Relaxed structures: P-421m BaS3(101) on Fd-3m Ge(111)

1 cell of BaS3(101) on 4 of Ge(111), with [010] along [1-21]; the film is strained by +0.9% and −0.4% in the plane and −0.1% along its normal. The learned potential PET-MAD placed the film on the substrate, for up to three pairs of terminations. DFT then relaxed up to 6 Å on each side of the interface, with the rest of the substrate held and the rest of the film rigid, and the same atoms of each slab alone.

The interface (12 Ba, 56 Ge, 4 H and 36 S atoms), relaxed in r2SCAN+rVV10:
108
Lattice="0 6.9296 0 -8.0016 0 0 0 0 60.48" pbc="T T F"
H -5.991 1.156 7.752
H -1.99 1.156 7.752
H -7.991 4.621 7.752
H -3.99 4.621 7.752
Ge -5.992 1.157 9.294
Ge -1.992 1.157 9.294
Ge -7.993 4.622 9.294
Ge -3.992 4.622 9.294
Ge -7.994 2.312 10.073
Ge -3.993 2.312 10.073
Ge -5.993 5.776 10.073
Ge -1.992 5.776 10.073
Ge -7.994 2.311 12.518
Ge -3.993 2.311 12.518
Ge -5.994 5.775 12.518
Ge -1.993 5.775 12.518
Ge -7.995 0.001 13.34
Ge -3.994 0.001 13.34
Ge -5.994 3.465 13.34
Ge -1.994 3.465 13.34
Ge -4.001 0 15.789
Ge 0 0 15.789
Ge -6.001 3.465 15.789
Ge -2 3.465 15.789
Ge -6.001 1.155 16.606
Ge -2 1.155 16.606
Ge -4.001 4.62 16.606
Ge 0 4.62 16.606
Ge -6.001 1.155 19.056
Ge -2 1.155 19.056
Ge -4.001 4.62 19.056
Ge 0 4.62 19.056
Ge -4.001 2.31 19.872
Ge 0 2.31 19.872
Ge -6.001 5.775 19.872
Ge -2 5.775 19.872
Ge -4.001 2.31 22.322
Ge 0 2.31 22.322
Ge -6.001 5.775 22.322
Ge -2 5.775 22.322
Ge -4.001 0 23.139
Ge 0 0 23.139
Ge -6.001 3.465 23.139
Ge -2 3.465 23.139
Ge -0.017 0.015 25.597
Ge -5.963 3.457 25.585
Ge -2.002 3.473 25.588
Ge -4.017 6.926 25.596
Ge -7.961 4.61 26.337
Ge -6.01 1.144 26.424
Ge -2.032 1.171 26.399
Ge -3.997 4.627 26.465
Ge -1.992 1.192 28.832
Ge -0.07 4.44 28.782
Ge -6.128 1.23 28.919
Ge -3.985 4.618 28.986
Ge -6.099 5.764 29.296
Ge -1.918 5.809 29.579
Ge -4.024 2.27 29.728
Ge -0.111 2.242 29.947
S -1.304 5.951 31.66
S -4.414 2.156 32.004
Ba -7.477 3.699 32.777
S -3.085 3.108 33.299
S -6.824 0.057 33.355
S -5.182 5.723 33.587
Ba -2.397 0.213 34.265
S -7.258 1.363 34.928
S -0.114 4.879 35.599
Ba -5.13 3.634 36.108
S -4.729 0.168 36.829
S -2.156 2.38 36.855
S -3.086 5.861 37.138
S -0.531 3.616 37.2
Ba -0.081 0.16 37.888
S -5.187 1.416 38.432
S -5.915 4.874 39.11
Ba -3 3.625 39.657
S -2.543 0.158 40.409
S -0.001 2.384 40.376
S -6.357 3.606 40.692
S -0.911 5.831 40.729
Ba -5.932 0.16 41.444
S -3.037 1.416 41.987
S -3.765 4.874 42.665
Ba -0.85 3.625 43.212
S -5.853 2.384 43.932
S -0.393 0.158 43.964
S -4.206 3.606 44.247
S -6.762 5.831 44.284
Ba -3.782 0.16 44.999
S -0.886 1.416 45.542
S -1.615 4.874 46.22
Ba -6.701 3.625 46.767
S -6.26 0.145 47.499
S -3.702 2.384 47.487
S -2.061 3.62 47.813
S -4.623 5.839 47.837
Ba -1.671 0.157 48.545
S -6.75 1.415 49.07
S -7.378 4.837 49.756
Ba -4.408 3.572 50.388
S -4.216 0.246 51.066
S -1.496 2.411 51.135
S -7.905 3.695 51.415
S -2.576 5.939 51.452
Ba -7.504 0.173 51.88
S -4.751 1.382 52.709

The strained slab of P-421m BaS3(101) alone (12 Ba and 36 S atoms), relaxed in r2SCAN+rVV10:
48
Lattice="0 6.9296 0 -8.0016 0 0 0 0 34.56" pbc="T T F"
S -1.987 4.888 6.918
Ba -7.248 3.676 7.718
S -6.857 0.268 8.207
S -4.16 2.502 8.161
S -5.256 5.921 8.481
S -2.539 3.754 8.562
Ba -2.321 0.155 9.213
S -7.362 1.428 9.86
S -0.004 4.923 10.546
Ba -5.084 3.672 11.046
S -4.694 0.215 11.794
S -2.129 2.426 11.786
S -0.487 3.655 12.121
S -3.049 5.909 12.101
Ba -0.044 0.209 12.847
S -5.15 1.464 13.391
S -5.879 4.923 14.069
Ba -2.964 3.674 14.616
S -7.966 2.433 15.335
S -2.507 0.207 15.368
S -6.32 3.655 15.651
S -0.874 5.88 15.688
Ba -5.896 0.209 16.402
S -3 1.464 16.946
S -3.728 4.923 17.624
Ba -0.813 3.674 18.171
S -0.357 0.207 18.923
S -5.816 2.433 18.891
S -4.17 3.655 19.206
S -6.726 5.88 19.243
Ba -3.746 0.209 19.958
S -0.85 1.464 20.501
S -1.578 4.923 21.179
Ba -6.665 3.674 21.726
S -3.666 2.433 22.446
S -6.223 0.194 22.458
S -2.025 3.669 22.772
S -4.587 5.888 22.796
Ba -1.634 0.206 23.504
S -6.713 1.464 24.029
S -7.341 4.886 24.715
Ba -4.372 3.621 25.347
S -4.18 0.295 26.025
S -1.459 2.46 26.093
S -7.868 3.744 26.374
S -2.54 5.988 26.411
Ba -7.467 0.222 26.838
S -4.714 1.431 27.668
